Relaxed structures: P63/mcm Nb5N6(10-12) on Fm-3m Au(110)

1 cell of Nb5N6(10-12) on 6 of Au(110), with [1-210] along [1-1-2]; the film is strained by +3.6% and −3.1% in the plane and +0.0% along its normal. The learned potential PET-MAD placed the film on the substrate, for up to three pairs of terminations. DFT then relaxed up to 6 Å on each side of the interface, with the rest of the substrate held and the rest of the film rigid, and the same atoms of each slab alone.

The interface (48 Au, 48 N and 40 Nb atoms), relaxed in r2SCAN+rVV10:
136
Lattice="2.9074 4.1116 0 -11.6294 8.2232 0 0 0 38.4" pbc="T T F"
Au -1.448 2.052 6.957
Au -7.262 6.164 6.957
Au -4.355 6.164 6.957
Au -1.447 6.164 6.957
Au -10.17 10.275 6.957
Au -7.262 10.275 6.957
Au -5.81 4.108 8.216
Au -2.903 4.108 8.216
Au 0.005 4.108 8.216
Au -11.625 8.22 8.216
Au -8.717 8.22 8.216
Au -5.81 8.22 8.216
Au -1.45 2.054 9.799
Au -7.264 6.166 9.799
Au -4.357 6.166 9.799
Au -1.45 6.166 9.799
Au -10.172 10.278 9.799
Au -7.264 10.278 9.799
Au 0.002 0.001 11.214
Au -5.813 4.112 11.214
Au -2.906 4.112 11.214
Au 0.002 4.112 11.214
Au -8.72 8.224 11.214
Au -5.813 8.224 11.214
Au -1.438 2.094 12.649
Au -4.371 6.125 12.644
Au -7.297 6.165 12.633
Au -1.475 6.163 12.679
Au -10.152 10.284 12.65
Au -7.272 10.302 12.7
Au 0.033 4.209 14.04
Au -5.853 8.191 14.004
Au 0.022 0.058 14.082
Au -2.928 4.079 14.124
Au -8.717 8.247 14.144
Au -2.937 8.162 14.088
Au 1.532 2.165 15.533
Au -7.347 6.094 15.528
Au -4.409 6.093 15.518
Au -1.358 2.241 15.589
Au -1.498 6.137 15.682
Au -7.253 10.362 15.685
Au -5.917 8.068 16.706
Au 0.199 4.221 16.774
Au -3.023 8.205 16.901
Au -11.477 8.408 16.953
Au -3.087 4.14 17.076
Au -8.738 8.39 17.09
N 0.459 5.143 18.683
N -5.721 8.687 18.682
Nb -1.583 5.724 18.779
Nb -6.908 10.444 18.795
N -2.709 7.58 19.047
N -9.04 10.932 19.044
Nb 0.707 3.225 19.367
Nb -6.885 5.25 19.389
N -1.653 3.79 19.646
N -8.022 7.053 19.615
Nb -3.85 4.29 19.89
Nb -9.201 8.954 19.894
N 0.245 1.35 20.145
N -5.093 6.122 20.167
Nb -1.878 2.028 20.315
Nb -6.384 7.882 20.395
N -1.059 6.409 20.744
N -7.388 9.773 20.743
Nb -3.237 6.839 20.989
Nb -8.52 11.672 21.012
N 1.003 3.918 21.218
N -4.399 8.674 21.22
N -3.414 4.918 21.906
N -9.686 8.367 21.913
Nb 0.751 1.99 22.192
Nb -5.55 5.416 22.196
N -1.432 2.442 22.403
N -6.71 7.309 22.43
Nb -3.482 2.958 22.667
Nb -7.876 9.1 22.653
N -2.729 7.522 23.01
N -9.01 10.961 23.008
Nb 1.339 4.591 23.275
Nb -4.895 8.108 23.284
N -0.82 5.167 23.565
N -6.16 9.951 23.566
Nb -2.934 5.634 23.863
Nb -10.196 7.674 23.881
N 0.254 1.258 24.154
N -5.035 6.134 24.152
Nb -0.895 3.166 24.381
Nb -7.207 6.582 24.378
N -3.038 3.649 24.653
N -8.374 8.422 24.653
N 0.866 3.985 25.318
N -4.474 8.757 25.316
Nb -0.299 5.824 25.589
Nb -6.61 9.238 25.584
N -2.472 6.274 25.817
N -7.762 11.145 25.815
Nb -0.207 0.648 26.11
Nb -4.595 6.764 26.111
N -1.371 2.464 26.388
N -6.701 7.259 26.385
Nb -2.592 4.295 26.683
Nb -8.836 7.798 26.682
N -4.732 4.839 26.955
N -10.059 9.638 26.953
Nb 0.381 3.247 27.247
Nb -6.861 5.348 27.245
N -0.788 5.069 27.564
N -6.059 9.955 27.561
Nb -1.914 6.96 27.773
Nb -8.214 10.385 27.771
N 2.225 3.997 28.045
N -4.04 7.47 28.043
N -3.056 3.703 28.775
N -8.43 8.437 28.771
Nb -4.236 5.537 28.944
Nb -10.552 8.936 28.942
N -0.101 2.615 29.173
N -6.417 6.016 29.172
Nb -1.069 4.528 29.65
Nb -8.536 6.285 29.651
N -2.368 6.288 29.854
N -7.728 11.036 29.854
Nb 1.781 3.374 29.984
Nb -3.595 8.098 29.981
N 0.625 5.186 30.46
N -5.688 8.584 30.453
Nb -3.57 3.242 30.579
Nb -8.174 9.079 30.575
Nb -0.589 1.972 30.985
N -4.824 4.804 30.985
Nb -5.97 6.688 30.986
N -10.059 9.739 30.982
N -1.787 3.589 31.358
N -7.896 7.281 31.354

The strained slab of P63/mcm Nb5N6(10-12) alone (48 N and 40 Nb atoms), relaxed in r2SCAN+rVV10:
88
Lattice="2.9074 4.1116 0 -11.6294 8.2232 0 0 0 25.92" pbc="T T F"
N 0.5 4.93 6.464
N -5.496 8.785 6.463
Nb -1.375 5.593 6.968
N -2.578 7.512 6.981
Nb -6.747 10.331 6.966
N -8.96 10.826 6.98
Nb 0.8 3.211 7.312
Nb -6.683 4.961 7.312
N -1.725 3.716 7.495
N -8.003 7.176 7.492
Nb -3.792 4.195 8.005
Nb -9.143 8.965 8.004
N 0.298 1.315 8.112
N -5.063 6.066 8.111
Nb -1.894 1.893 8.272
Nb -6.34 7.941 8.27
N -1.049 6.262 8.805
N -7.27 9.8 8.802
Nb -3.205 6.782 8.995
Nb -8.479 11.66 8.994
N 1.033 3.902 9.155
N -4.35 8.623 9.155
N -3.404 4.885 9.923
N -9.665 8.366 9.922
Nb 0.783 1.974 10.163
Nb -5.524 5.391 10.163
N -1.373 2.421 10.349
N -6.664 7.276 10.345
Nb -3.401 2.891 10.612
Nb -7.785 9.028 10.608
N -2.697 7.483 10.982
N -8.971 10.945 10.981
Nb 1.383 4.564 11.246
Nb -4.858 8.076 11.245
N -6.116 9.916 11.548
N -0.774 5.135 11.551
Nb -2.907 5.592 11.857
Nb -10.163 7.655 11.856
N 0.299 1.227 12.13
N -4.99 6.102 12.128
Nb -0.85 3.134 12.357
Nb -7.162 6.55 12.354
N -2.993 3.617 12.629
N -8.329 8.39 12.629
N 0.911 3.953 13.294
N -4.429 8.726 13.293
Nb -0.254 5.792 13.565
Nb -6.565 9.206 13.56
N -2.427 6.242 13.793
N -7.717 11.114 13.791
Nb -0.162 0.616 14.087
Nb -4.551 6.733 14.087
N -1.326 2.432 14.364
N -6.656 7.227 14.361
Nb -2.547 4.263 14.66
Nb -8.791 7.766 14.658
N -4.687 4.807 14.931
N -10.015 9.606 14.929
Nb 0.426 3.216 15.224
Nb -6.817 5.316 15.222
N -0.743 5.037 15.541
N -6.014 9.923 15.537
Nb -1.869 6.928 15.749
Nb -8.169 10.353 15.748
N 2.27 3.965 16.021
N -3.996 7.438 16.019
N -8.385 8.405 16.748
N -3.011 3.671 16.752
Nb -4.191 5.505 16.921
Nb -10.508 8.904 16.918
N -0.056 2.584 17.149
N -6.372 5.984 17.148
Nb -1.024 4.496 17.627
Nb -8.491 6.253 17.628
N -2.323 6.256 17.83
N -7.683 11.005 17.831
Nb 1.826 3.342 17.961
Nb -3.551 8.066 17.957
N 0.669 5.154 18.436
N -5.643 8.552 18.429
Nb -3.525 3.21 18.555
Nb -8.129 9.048 18.552
Nb -0.544 1.94 18.962
N -4.779 4.772 18.962
Nb -5.925 6.657 18.962
N -10.014 9.707 18.958
N -1.742 3.557 19.334
N -7.851 7.249 19.33
